Relaxed structures from a DFT study of C on Sn's site in free-standing monolayer 1T-SnS2

They can include metastable forms and reference structures, such as a clean host or a free molecule. Learned potentials proposed many of the starting structures, and made any amorphous part.

A slab (CS72Sn35, charge -1, net moment 1 μB), relaxed in HSE06:
108
Lattice="21.9573 0 0 -10.9787 19.0156 0 0 0 19" pbc="T T F"
S 1.996 1.152 7.844
S 19.959 1.151 7.846
S 10.978 16.714 7.847
S 5.59 1.078 8.095
S 16.367 1.078 8.099
S -0.001 4.221 8.058
S 3.73 4.3 8.091
S 18.228 4.3 8.094
S 9.118 13.638 8.093
S 12.839 13.638 8.093
S -7.321 16.905 8.06
S 7.32 16.905 8.062
S 9.175 1.057 8.239
S 12.783 1.058 8.241
S 7.361 4.248 8.209
S 14.596 4.248 8.212
S -1.831 7.408 8.202
S 1.831 7.409 8.201
S 5.504 7.416 8.23
S 16.454 7.415 8.233
S 7.308 10.543 8.231
S 10.979 10.518 8.206
S 14.65 10.542 8.232
S -5.478 13.727 8.204
S 5.478 13.727 8.206
S -3.646 16.898 8.208
S 3.647 16.898 8.211
S 10.979 4.231 8.258
S 9.155 7.392 8.253
S 12.803 7.392 8.255
S -3.657 10.566 8.256
S 0 10.572 8.257
S 3.657 10.567 8.255
S -1.824 13.732 8.261
S 1.824 13.733 8.261
S 0 16.901 8.264
Sn 3.569 0.087 9.354
Sn 18.388 0.087 9.358
Sn 1.86 3.048 9.351
Sn 20.098 3.047 9.354
Sn 9.269 15.882 9.355
Sn 12.688 15.882 9.354
Sn 7.285 0.011 9.637
Sn 14.672 0.012 9.64
Sn 5.488 3.169 9.571
Sn 16.469 3.169 9.574
Sn 0 6.278 9.602
Sn 3.653 6.304 9.63
Sn 18.305 6.303 9.632
Sn 7.346 12.701 9.632
Sn 10.979 12.679 9.569
Sn 14.611 12.701 9.632
Sn -5.541 15.877 9.606
Sn 5.541 15.876 9.609
Sn 10.979 0.004 9.703
Sn 9.147 3.165 9.692
Sn 12.811 3.165 9.694
Sn 7.314 6.339 9.687
Sn 10.979 6.339 9.713
Sn 14.644 6.339 9.689
Sn -1.826 9.491 9.693
Sn 1.826 9.491 9.693
Sn 5.493 9.506 9.693
Sn 9.146 9.513 9.686
Sn 12.812 9.513 9.687
Sn 16.465 9.506 9.694
Sn -3.673 12.689 9.696
Sn 0 12.677 9.721
Sn 3.673 12.689 9.697
Sn -1.846 15.852 9.701
Sn 1.846 15.852 9.702
C 0 0.002 10.65
S 0.001 1.739 10.913
S 3.638 2.102 10.939
S 18.319 2.102 10.943
S 10.979 14.814 10.94
S -9.473 18.148 10.912
S 9.474 18.147 10.914
S -1.793 5.12 10.974
S 1.794 5.121 10.972
S -7.442 14.902 10.976
S 7.442 14.901 10.977
S -5.649 18.009 10.978
S 5.649 18.008 10.981
S 7.286 2.117 11.094
S 14.671 2.117 11.097
S 5.475 5.253 11.089
S 16.482 5.254 11.092
S -3.649 8.41 11.123
S 0 8.392 11.11
S 3.649 8.41 11.121
S 7.319 8.452 11.147
S 10.978 8.463 11.148
S 14.638 8.452 11.149
S -5.52 11.65 11.124
S 5.52 11.649 11.123
S 9.168 11.647 11.089
S 12.789 11.648 11.09
S -3.712 14.818 11.115
S 3.711 14.818 11.117
S -1.872 17.97 11.131
S 1.871 17.97 11.132
S 10.978 2.115 11.156
S 9.14 5.279 11.15
S 12.817 5.28 11.152
S -1.84 11.614 11.15
S 1.84 11.614 11.15
S 0 14.8 11.155

A slab (CS72Sn35, charge -2), relaxed in r2SCAN+rVV10:
108
Lattice="21.931 0 0 -10.9655 18.9928 0 0 0 19" pbc="T T F"
S 5.576 1.1 7.919
S 1.802 7.37 7.933
S 5.466 7.368 7.922
S 9.138 7.385 7.947
S 10.959 10.549 7.948
S -3.662 10.55 7.942
S -0.006 10.553 7.923
S 3.645 10.559 7.907
S 7.317 10.575 7.921
S 12.8 13.618 7.914
S -5.482 13.699 7.943
S -1.828 13.719 7.932
S 1.825 13.725 7.926
S 5.483 13.749 7.934
S -7.288 16.87 7.918
S -3.637 16.893 7.947
S -0.001 16.891 7.949
S 1.632 0.805 8.026
S 16.437 1.044 8.026
S 9.158 1.056 7.961
S 12.791 1.062 7.981
S 19.936 1.152 7.951
S 3.599 4.14 7.991
S -0.009 4.202 7.998
S 7.31 4.227 7.953
S 10.97 4.223 7.974
S 14.618 4.221 7.993
S 18.279 4.234 8.023
S -1.831 7.384 7.952
S 12.792 7.38 7.97
S 16.441 7.384 7.973
S 14.63 10.535 7.953
S 9.179 13.807 7.988
S 3.655 16.887 7.958
S 7.32 16.901 7.998
S 11.087 17.179 8.024
C -10.003 18.439 8.844
Sn 3.777 0.041 9.372
Sn 7.345 0.011 9.423
Sn 10.988 0.009 9.432
Sn 5.464 3.195 9.419
Sn 9.138 3.174 9.432
Sn -0.027 6.282 9.434
Sn 3.62 6.298 9.383
Sn 7.3 6.338 9.402
Sn 10.963 6.333 9.432
Sn 14.629 6.318 9.448
Sn 18.282 6.295 9.448
Sn -1.827 9.475 9.398
Sn 1.825 9.48 9.38
Sn 5.473 9.502 9.369
Sn 9.127 9.503 9.4
Sn 12.786 9.492 9.425
Sn 16.452 9.474 9.422
Sn 14.629 12.628 9.417
Sn -3.65 12.654 9.4
Sn 0.01 12.657 9.387
Sn 3.669 12.673 9.382
Sn 7.322 12.709 9.383
Sn 10.931 12.664 9.414
Sn 12.819 15.703 9.371
Sn -5.489 15.831 9.386
Sn -1.818 15.828 9.405
Sn 1.847 15.838 9.406
Sn 5.512 15.876 9.438
Sn 14.656 0.014 9.455
Sn 18.416 0.027 9.512
Sn 20.15 3.032 9.511
Sn 16.486 3.144 9.466
Sn 12.809 3.165 9.453
Sn 1.685 3.087 9.615
Sn 9.135 15.991 9.612
S -9.424 18.104 10.442
S 3.661 8.446 10.835
S 1.834 11.603 10.842
S 5.483 11.6 10.836
S 3.714 2.099 10.909
S 7.308 2.118 10.885
S 10.956 2.12 10.905
S 14.592 2.129 10.933
S -1.847 5.305 10.911
S 1.855 5.321 10.909
S 5.483 5.299 10.872
S 9.126 5.292 10.889
S 12.772 5.291 10.908
S 16.419 5.295 10.929
S 7.299 8.449 10.854
S 10.947 8.445 10.886
S 14.609 8.447 10.897
S -3.658 8.457 10.885
S 0.008 8.451 10.862
S -5.477 11.602 10.879
S -1.82 11.607 10.856
S 9.12 11.595 10.87
S 12.786 11.606 10.878
S -7.294 14.748 10.886
S 7.288 14.726 10.909
S 11.006 14.726 10.906
S -3.654 14.77 10.859
S 0.004 14.765 10.861
S 3.653 14.76 10.866
S -5.454 17.935 10.889
S -1.821 17.934 10.887
S 1.814 17.933 10.893
S 5.451 17.94 10.915
S 18.231 2.137 10.999
S -0.05 2.242 11.093
S 9.001 17.915 11.092

A slab (CS72Sn35, charge -2, net moment 2 μB), relaxed in r2SCAN+rVV10:
108
Lattice="21.931 0 0 -10.9655 18.9928 0 0 0 19" pbc="T T F"
S 5.55 1.079 7.901
S 9.149 1.055 7.942
S 7.31 4.215 7.934
S 5.456 7.368 7.926
S 9.145 7.382 7.927
S -3.643 10.537 7.948
S -0.006 10.55 7.942
S 14.626 10.542 7.942
S 3.654 10.552 7.923
S 7.312 10.584 7.926
S 10.97 10.555 7.934
S 12.806 13.647 7.9
S -5.479 13.703 7.938
S -1.812 13.708 7.936
S 1.826 13.723 7.942
S -7.259 16.854 7.909
S -3.641 16.886 7.938
S 0.018 16.879 7.948
S 1.602 0.823 7.992
S 16.45 1.042 8.043
S 12.806 1.051 7.977
S 19.973 1.131 7.988
S 3.556 4.121 8.022
S 0.022 4.188 8.034
S 10.97 4.219 7.952
S 14.639 4.21 7.992
S 18.288 4.226 8.043
S -1.825 7.378 7.973
S 1.811 7.365 7.957
S 12.797 7.384 7.952
S 16.458 7.377 7.977
S 5.493 13.742 7.957
S 9.174 13.853 8.022
S 3.663 16.885 7.973
S 7.349 16.88 8.034
S 11.055 17.198 7.992
C -10.048 18.465 8.83
Sn 3.758 0.027 9.35
Sn 12.821 15.726 9.347
Sn 7.342 0.001 9.405
Sn 10.987 0.002 9.424
Sn 5.467 3.182 9.413
Sn 9.142 3.169 9.406
Sn 12.812 3.161 9.442
Sn 3.625 6.312 9.408
Sn 7.304 6.333 9.39
Sn 10.967 6.33 9.407
Sn 14.634 6.317 9.442
Sn -1.823 9.476 9.419
Sn 1.827 9.484 9.405
Sn 5.473 9.502 9.379
Sn 9.133 9.501 9.39
Sn 12.792 9.492 9.406
Sn 16.457 9.477 9.424
Sn -7.295 12.634 9.404
Sn -3.641 12.649 9.408
Sn 0.012 12.655 9.405
Sn 3.665 12.668 9.405
Sn 7.312 12.697 9.409
Sn 10.943 12.668 9.413
Sn -5.465 15.817 9.39
Sn -1.809 15.821 9.408
Sn 1.847 15.833 9.419
Sn 14.656 0.01 9.465
Sn 18.416 0.021 9.532
Sn 20.156 3.034 9.531
Sn 16.489 3.142 9.483
Sn -0.024 6.296 9.466
Sn 18.285 6.296 9.466
Sn 5.5 15.866 9.466
Sn 1.703 3.141 9.663
Sn 9.095 15.946 9.664
S -9.468 18.129 10.434
S 7.296 8.45 10.849
S 3.685 2.075 10.902
S 7.314 2.106 10.867
S 10.944 2.122 10.89
S 14.598 2.126 10.938
S -1.847 5.3 10.934
S 5.48 5.287 10.871
S 9.133 5.28 10.867
S 12.765 5.292 10.895
S 16.424 5.288 10.938
S 3.674 8.446 10.858
S 10.959 8.444 10.867
S -3.654 8.455 10.899
S 0.002 8.458 10.892
S 14.6 8.455 10.89
S -5.489 11.614 10.882
S -1.813 11.602 10.875
S 1.828 11.606 10.869
S 5.488 11.587 10.858
S 9.127 11.604 10.871
S 12.799 11.607 10.866
S -7.293 14.769 10.868
S -3.66 14.775 10.87
S 0.011 14.762 10.875
S 3.642 14.763 10.892
S 11.011 14.765 10.901
S -5.47 17.924 10.869
S -1.837 17.94 10.882
S 1.817 17.929 10.899
S 5.452 17.942 10.934
S 18.24 2.131 11.019
S 1.868 5.342 10.956
S 7.272 14.704 10.956
S -0.018 2.24 11.1
S 9.017 17.888 11.1

A slab (CS72Sn35, charge -2), relaxed in HSE06:
108
Lattice="21.9573 0 0 -10.9787 19.0156 0 0 0 19" pbc="T T F"
S 5.589 1.101 7.907
S 9.177 1.058 7.949
S 7.323 4.231 7.939
S 1.8 7.379 7.935
S 5.471 7.38 7.911
S 9.152 7.393 7.932
S 14.652 10.538 7.95
S -3.661 10.555 7.945
S -0.006 10.562 7.927
S 3.647 10.571 7.904
S 7.323 10.587 7.911
S 10.976 10.558 7.939
S 12.82 13.623 7.907
S -5.484 13.707 7.931
S -1.825 13.731 7.926
S 1.829 13.74 7.926
S 5.489 13.768 7.935
S -7.291 16.888 7.905
S -3.635 16.911 7.931
S 0.007 16.908 7.944
S 1.644 0.793 8.041
S 12.811 1.063 7.984
S 16.453 1.051 8.047
S 19.932 1.17 7.971
S 3.6 4.146 7.987
S -0.011 4.204 8.014
S 10.987 4.225 7.967
S 14.64 4.225 8.005
S 18.295 4.242 8.048
S -1.834 7.39 7.967
S 12.813 7.388 7.968
S 16.464 7.39 7.985
S 9.188 13.823 7.987
S 3.662 16.909 7.965
S 7.334 16.924 8.014
S 11.114 17.197 8.042
C -10.008 18.456 8.852
Sn 3.788 0.038 9.35
Sn 5.479 9.514 9.344
Sn -5.495 15.849 9.348
Sn 7.358 0.011 9.393
Sn 11.003 0.008 9.411
Sn 5.471 3.198 9.392
Sn 9.151 3.177 9.404
Sn 12.824 3.168 9.441
Sn -0.025 6.287 9.432
Sn 3.625 6.303 9.361
Sn 7.309 6.345 9.37
Sn 10.977 6.339 9.406
Sn 14.647 6.325 9.442
Sn -1.827 9.484 9.392
Sn 1.828 9.49 9.367
Sn 9.138 9.513 9.37
Sn 12.802 9.502 9.405
Sn 16.473 9.483 9.412
Sn 14.649 12.637 9.393
Sn -3.653 12.667 9.378
Sn 0.012 12.67 9.371
Sn 3.675 12.688 9.366
Sn 7.333 12.724 9.361
Sn 10.944 12.678 9.392
Sn 12.84 15.716 9.35
Sn -1.818 15.845 9.378
Sn 1.852 15.855 9.391
Sn 5.522 15.894 9.431
Sn 14.672 0.013 9.452
Sn 18.435 0.028 9.527
Sn 20.172 3.037 9.527
Sn 16.504 3.148 9.474
Sn 18.303 6.303 9.454
Sn 1.686 3.084 9.607
Sn 9.152 16.014 9.608
S -9.401 18.106 10.428
S 7.323 2.122 10.841
S 5.497 5.307 10.829
S 9.136 5.298 10.844
S 0.011 8.463 10.839
S 3.671 8.455 10.8
S 7.309 8.457 10.808
S 10.958 8.454 10.844
S -5.481 11.615 10.846
S -1.822 11.623 10.827
S 1.839 11.616 10.811
S 5.492 11.61 10.799
S 9.131 11.602 10.83
S 12.802 11.613 10.842
S -7.292 14.758 10.844
S -3.66 14.79 10.813
S 0.002 14.783 10.826
S 3.656 14.775 10.838
S -5.448 17.952 10.844
S -1.821 17.955 10.845
S 3.728 2.106 10.873
S 10.963 2.122 10.869
S 14.601 2.132 10.916
S -1.848 5.319 10.901
S 1.866 5.328 10.881
S 12.781 5.298 10.879
S 16.432 5.304 10.917
S -3.663 8.471 10.866
S 14.622 8.46 10.87
S 7.298 14.736 10.881
S 11.018 14.733 10.874
S 1.811 17.952 10.865
S 5.448 17.957 10.9
S 18.244 2.144 11
S -0.046 2.271 11.095
S 8.988 17.922 11.096

A slab (CS72Sn35, charge +2, net moment 2 μB), relaxed in HSE06:
108
Lattice="21.9573 0 0 -10.9787 19.0156 0 0 0 19" pbc="T T F"
S 1.883 1.086 7.931
S 20.025 1.118 7.935
S 10.981 16.825 7.934
S 5.558 1.09 7.974
S 16.414 1.088 8.019
S 7.352 4.25 8.041
S 3.714 4.271 7.979
S 18.244 4.257 8.022
S 9.142 13.676 7.998
S 12.81 13.666 7.994
S 12.801 1.049 8.099
S 9.163 1.05 8.085
S -0.021 4.144 8.12
S 10.98 4.23 8.072
S 14.607 4.245 8.062
S -1.82 7.377 8.145
S 1.808 7.382 8.132
S 5.484 7.414 8.088
S 9.149 7.398 8.069
S 12.807 7.396 8.075
S 16.47 7.407 8.103
S 10.976 10.529 8.05
S 7.303 10.565 8.093
S 14.65 10.559 8.094
S -5.499 13.753 8.128
S 5.493 13.76 8.139
S -7.397 16.939 8.1
S -3.681 16.898 8.121
S 0.001 16.895 8.148
S 3.681 16.903 8.144
S 7.384 16.955 8.129
S -3.653 10.568 8.153
S -0.004 10.563 8.17
S 3.647 10.573 8.15
S -1.833 13.735 8.165
S 1.83 13.737 8.17
Sn 3.711 0.114 9.339
Sn 1.947 3.156 9.347
Sn 18.236 0.101 9.416
Sn 20.01 3.171 9.42
Sn 12.744 15.746 9.374
Sn 9.212 15.755 9.383
Sn 7.333 0.008 9.526
Sn 5.542 3.205 9.458
Sn 9.161 3.176 9.52
Sn 12.789 3.176 9.532
Sn 16.409 3.204 9.493
Sn 10.975 6.341 9.53
Sn 3.669 6.351 9.532
Sn 7.327 6.353 9.52
Sn 14.623 6.353 9.535
Sn 9.141 9.495 9.525
Sn 12.809 9.495 9.528
Sn 10.975 12.616 9.472
Sn 7.312 12.663 9.543
Sn 14.64 12.662 9.539
Sn 10.974 0.003 9.567
Sn 14.614 0.006 9.556
Sn 0 6.327 9.596
Sn 18.282 6.355 9.558
Sn -5.493 9.51 9.573
Sn -1.829 9.509 9.614
Sn 1.825 9.508 9.609
Sn 5.486 9.51 9.567
Sn -3.662 12.682 9.606
Sn -0.003 12.679 9.63
Sn 3.655 12.681 9.612
Sn -1.835 15.847 9.602
Sn 1.827 15.846 9.612
Sn -5.504 15.857 9.577
Sn 5.496 15.853 9.602
C 21.94 0.002 10.81
S -0.014 1.71 10.904
S 3.664 2.115 10.88
S 18.285 2.119 10.93
S 1.825 5.152 10.942
S 10.979 14.785 10.903
S -5.608 18.022 10.932
S -9.52 18.168 10.909
S 9.477 18.161 10.894
S 7.298 2.122 10.953
S 10.971 2.123 10.996
S 14.646 2.122 10.979
S -1.826 5.176 10.979
S 5.485 5.265 10.955
S 9.141 5.282 10.975
S 12.806 5.284 10.985
S 16.464 5.27 10.981
S -3.665 8.432 11.038
S 3.659 8.422 11.025
S 7.322 8.449 10.994
S 10.974 8.458 10.98
S 14.627 8.452 11.002
S -5.517 11.638 11.028
S 5.511 11.634 11.03
S 9.161 11.633 10.965
S 12.791 11.635 10.964
S -3.697 14.814 11.046
S -7.421 14.86 10.95
S 7.419 14.856 10.961
S -1.862 17.977 11.02
S 1.842 17.975 11.035
S 5.581 18.011 10.979
S 0 8.417 11.058
S -1.842 11.62 11.068
S 1.834 11.617 11.069
S -0.007 14.802 11.066
S 3.685 14.808 11.06

A slab (CS72Sn35, charge +1, net moment 1 μB), relaxed in HSE06:
108
Lattice="21.9573 0 0 -10.9787 19.0156 0 0 0 19" pbc="T T F"
S 1.91 1.149 7.892
S 10.939 16.786 7.894
S 5.617 1.116 7.959
S 19.978 1.143 7.956
S 3.765 4.341 7.982
S 9.104 13.584 7.988
S 12.821 13.592 7.966
S -7.393 16.945 8.021
S 9.196 1.057 8.122
S 16.451 1.075 8.117
S -0.051 4.175 8.137
S 11.005 4.225 8.145
S 14.632 4.231 8.148
S 18.273 4.234 8.12
S 7.382 4.262 8.092
S 5.508 7.428 8.145
S 9.165 7.387 8.143
S 12.823 7.375 8.15
S 7.301 10.533 8.148
S 10.98 10.493 8.099
S 14.661 10.524 8.131
S -5.49 13.735 8.113
S -3.662 16.901 8.109
S 7.339 16.971 8.136
S 12.827 1.048 8.166
S -1.823 7.381 8.197
S 1.818 7.4 8.166
S 16.485 7.386 8.173
S -3.648 10.558 8.191
S -0.002 10.564 8.213
S 3.653 10.568 8.2
S -1.826 13.73 8.188
S 1.829 13.734 8.211
S 5.48 13.74 8.166
S 0.011 16.895 8.184
S 3.676 16.903 8.192
Sn 3.681 0.156 9.23
Sn 12.684 15.751 9.233
Sn 1.975 3.152 9.263
Sn 9.237 15.729 9.267
Sn 7.32 0.014 9.522
Sn 18.281 0.065 9.538
Sn 5.547 3.206 9.478
Sn 20.062 3.152 9.539
Sn 10.976 12.609 9.485
Sn 14.626 12.67 9.53
Sn -5.54 15.875 9.519
Sn 10.98 -0.002 9.611
Sn 9.171 3.17 9.576
Sn 12.807 3.165 9.609
Sn 16.437 3.187 9.582
Sn -3.656 6.343 9.629
Sn 0.016 6.319 9.62
Sn 3.684 6.347 9.564
Sn 7.337 6.349 9.588
Sn 10.989 6.333 9.607
Sn 14.641 6.342 9.613
Sn -5.488 9.509 9.62
Sn 5.497 9.504 9.627
Sn 9.15 9.488 9.592
Sn 12.819 9.49 9.584
Sn -3.673 12.692 9.619
Sn 7.324 12.652 9.568
Sn 5.515 15.843 9.618
Sn -1.849 15.85 9.614
Sn 3.658 19.011 9.623
Sn -1.826 9.509 9.659
Sn 1.83 9.506 9.651
Sn -0.005 12.68 9.667
Sn 3.661 12.678 9.65
Sn 1.831 15.842 9.654
C 21.888 0.039 10.825
S 3.679 2.125 10.848
S -0.035 1.763 10.922
S 1.839 5.125 10.932
S 10.978 14.769 10.853
S -7.467 14.895 10.87
S 7.458 14.861 10.934
S -5.653 18.037 10.866
S -9.59 18.214 10.943
S 9.433 18.163 10.924
S 7.305 2.115 10.979
S 18.29 2.117 11.023
S 5.499 5.261 11
S 9.155 5.271 11.043
S 10.99 8.45 11.047
S 9.171 11.622 11.005
S 12.799 11.633 10.988
S -5.526 11.658 11.043
S -3.731 14.833 11.031
S -1.88 17.974 11.035
S 5.576 17.977 11.048
S 10.979 2.11 11.056
S 14.655 2.108 11.057
S -1.801 5.198 11.051
S 12.822 5.273 11.062
S 16.48 5.268 11.061
S -3.658 8.44 11.091
S 0.008 8.415 11.095
S 3.661 8.417 11.071
S 7.334 8.442 11.063
S 14.641 8.451 11.063
S -1.851 11.632 11.099
S 1.834 11.619 11.108
S 5.519 11.637 11.072
S -0.019 14.805 11.095
S 3.694 14.803 11.092
S 1.84 17.965 11.084

A slab (CS72Sn35, charge +1, net moment 1 μB), relaxed in HSE06:
108
Lattice="21.9573 0 0 -10.9787 19.0156 0 0 0 19" pbc="T T F"
S 5.466 1.119 7.707
S 11.002 4.203 7.75
S 9.148 7.365 7.727
S 12.838 7.365 7.746
S 7.31 10.543 7.71
S 10.989 10.55 7.721
S 3.641 10.56 7.74
S 14.645 10.563 7.746
S 9.156 13.734 7.727
S -7.291 16.932 7.749
S 12.86 1.047 7.798
S 9.149 1.053 7.758
S 7.287 4.214 7.764
S 14.715 4.189 7.818
S 5.453 7.348 7.768
S 16.516 7.348 7.8
S -3.65 10.563 7.76
S -0.007 10.566 7.775
S -5.499 13.736 7.752
S 5.481 13.744 7.751
S -1.839 13.751 7.757
S 1.825 13.755 7.758
S 12.788 13.775 7.775
S -3.679 16.921 7.777
S 0.003 16.918 7.779
S 3.68 16.922 7.814
S 10.804 17.188 7.833
S 16.591 1.048 7.891
S -1.798 7.368 7.86
S 1.795 7.371 7.85
S 7.314 16.917 7.881
S 3.5 4.128 7.98
S 18.468 4.106 8.019
S 0.02 4.178 8.099
S 20.476 0.829 8.185
S 1.389 0.721 8.271
C 10.876 18.762 8.755
Sn 3.769 0.01 9.08
Sn 10.995 0.001 9.23
Sn 9.156 3.17 9.193
Sn 12.836 3.162 9.227
Sn 7.321 6.332 9.203
Sn 10.992 6.323 9.184
Sn 14.659 6.323 9.233
Sn -5.48 9.508 9.209
Sn -1.834 9.528 9.243
Sn 1.83 9.529 9.231
Sn 5.481 9.504 9.178
Sn 9.149 9.479 9.162
Sn 12.818 9.484 9.183
Sn 7.295 12.636 9.173
Sn 10.972 12.631 9.193
Sn -3.661 12.678 9.206
Sn -0.004 12.687 9.207
Sn 3.651 12.672 9.193
Sn 14.644 12.664 9.213
Sn 9.103 15.736 9.25
Sn -5.495 15.819 9.222
Sn -1.828 15.848 9.221
Sn 1.827 15.848 9.233
Sn -3.639 19.013 9.21
Sn 5.472 3.202 9.254
Sn 16.519 3.166 9.342
Sn -3.639 6.355 9.32
Sn 3.653 6.37 9.29
Sn 5.471 15.817 9.267
Sn 12.786 15.799 9.286
Sn 3.687 19.007 9.286
Sn 0 6.395 9.401
Sn 7.343 18.985 9.391
Sn -1.723 3.242 9.726
Sn 1.741 3.29 9.735
S 7.299 2.093 10.649
S 9.155 5.269 10.641
S 7.321 8.443 10.627
S 10.979 8.435 10.624
S 5.489 11.607 10.633
S 9.133 11.581 10.615
S 12.805 11.599 10.638
S 10.937 18.476 10.554
S 3.652 1.959 10.72
S 10.974 2.111 10.661
S 14.649 2.097 10.725
S 5.509 5.281 10.707
S 12.809 5.272 10.662
S 16.464 5.292 10.747
S 14.638 8.45 10.653
S -3.68 8.514 10.704
S 0.005 8.547 10.743
S 3.693 8.513 10.682
S -5.493 11.625 10.655
S 1.833 11.647 10.661
S -1.836 11.655 10.669
S -7.269 14.75 10.705
S 7.286 14.702 10.689
S 10.907 14.694 10.699
S -3.664 14.802 10.665
S -0.007 14.797 10.67
S 3.644 14.769 10.682
S -5.575 17.97 10.656
S -1.849 17.966 10.676
S 1.827 17.953 10.7
S 5.498 17.914 10.775
S 18.313 2.043 10.876
S -1.878 5.474 10.908
S 1.917 5.495 10.909
S 9.114 17.697 10.945
S 0.022 2.595 11.293

A slab (CS72Sn35, charge +2), relaxed in HSE06:
108
Lattice="21.9573 0 0 -10.9787 19.0156 0 0 0 19" pbc="T T F"
S 12.777 13.64 7.603
S 10.964 10.491 7.73
S 5.422 1.119 7.831
S 10.991 4.191 7.845
S 9.129 7.342 7.816
S 12.833 7.331 7.812
S 7.296 10.533 7.79
S 14.654 10.519 7.766
S 5.475 13.749 7.833
S 9.143 13.737 7.751
S -5.512 13.757 7.796
S 12.86 1.047 7.885
S 9.132 1.058 7.854
S 7.263 4.208 7.885
S 14.717 4.182 7.909
S 5.437 7.347 7.893
S 16.519 7.339 7.894
S -3.657 10.57 7.852
S -0.015 10.579 7.892
S 3.63 10.567 7.853
S -1.853 13.767 7.851
S 1.817 13.763 7.859
S -3.72 16.938 7.856
S -0.012 16.924 7.869
S 3.685 16.927 7.895
S 7.335 16.916 7.933
S -7.413 16.965 7.854
S 10.923 17.155 7.878
S 16.612 1.055 7.969
S -1.803 7.382 7.99
S 1.789 7.382 7.99
S 3.482 4.139 8.134
S 18.481 4.124 8.14
S 20.537 0.757 8.229
S 0.012 4.202 8.248
S 1.421 0.756 8.351
C 10.955 18.741 8.818
Sn 12.767 15.635 8.992
Sn 10.949 12.578 9.145
Sn 3.737 0.073 9.244
Sn 9.136 9.46 9.23
Sn 12.811 9.454 9.211
Sn 7.278 12.624 9.238
Sn 14.646 12.619 9.188
Sn 7.325 0.011 9.3
Sn 10.993 0.004 9.318
Sn 9.15 3.169 9.298
Sn 12.834 3.157 9.319
Sn 7.313 6.334 9.319
Sn 10.984 6.309 9.271
Sn 14.655 6.312 9.321
Sn -5.487 9.5 9.286
Sn 5.47 9.507 9.287
Sn -3.669 12.683 9.285
Sn -0.012 12.701 9.315
Sn 3.643 12.68 9.295
Sn 9.082 15.72 9.292
Sn -5.509 15.825 9.288
Sn 5.472 15.82 9.341
Sn -1.842 15.856 9.311
Sn 1.823 15.856 9.325
Sn 5.464 3.223 9.397
Sn 16.522 3.166 9.433
Sn -3.65 6.372 9.44
Sn 3.646 6.392 9.438
Sn -1.842 9.546 9.361
Sn 1.822 9.548 9.359
Sn 3.698 19.009 9.364
Sn 7.38 18.99 9.443
Sn -0.007 6.429 9.542
Sn -1.731 3.308 9.877
Sn 1.735 3.339 9.899
S 12.79 11.623 10.612
S -7.444 14.817 10.618
S 11.058 14.759 10.587
S 11.014 18.421 10.609
S 9.154 5.269 10.746
S 10.981 8.448 10.685
S 7.33 8.463 10.728
S 14.619 8.465 10.718
S 5.497 11.62 10.729
S 9.161 11.61 10.652
S -5.54 11.66 10.708
S -3.713 14.807 10.745
S -5.617 17.947 10.743
S 7.288 2.084 10.763
S 10.972 2.103 10.757
S 14.66 2.087 10.813
S 5.509 5.301 10.845
S 12.805 5.271 10.752
S 16.456 5.291 10.85
S -3.705 8.541 10.813
S 3.69 8.538 10.813
S -1.861 11.68 10.773
S 1.827 11.671 10.777
S 7.316 14.692 10.755
S -0.023 14.811 10.767
S 3.655 14.781 10.773
S 5.545 17.91 10.837
S -1.871 17.962 10.762
S 1.835 17.955 10.785
S 3.647 1.995 10.888
S -0.008 8.579 10.876
S 18.337 2.022 10.956
S 9.183 17.661 10.992
S -1.892 5.513 11.058
S 1.903 5.53 11.068
S 0.005 2.555 11.397
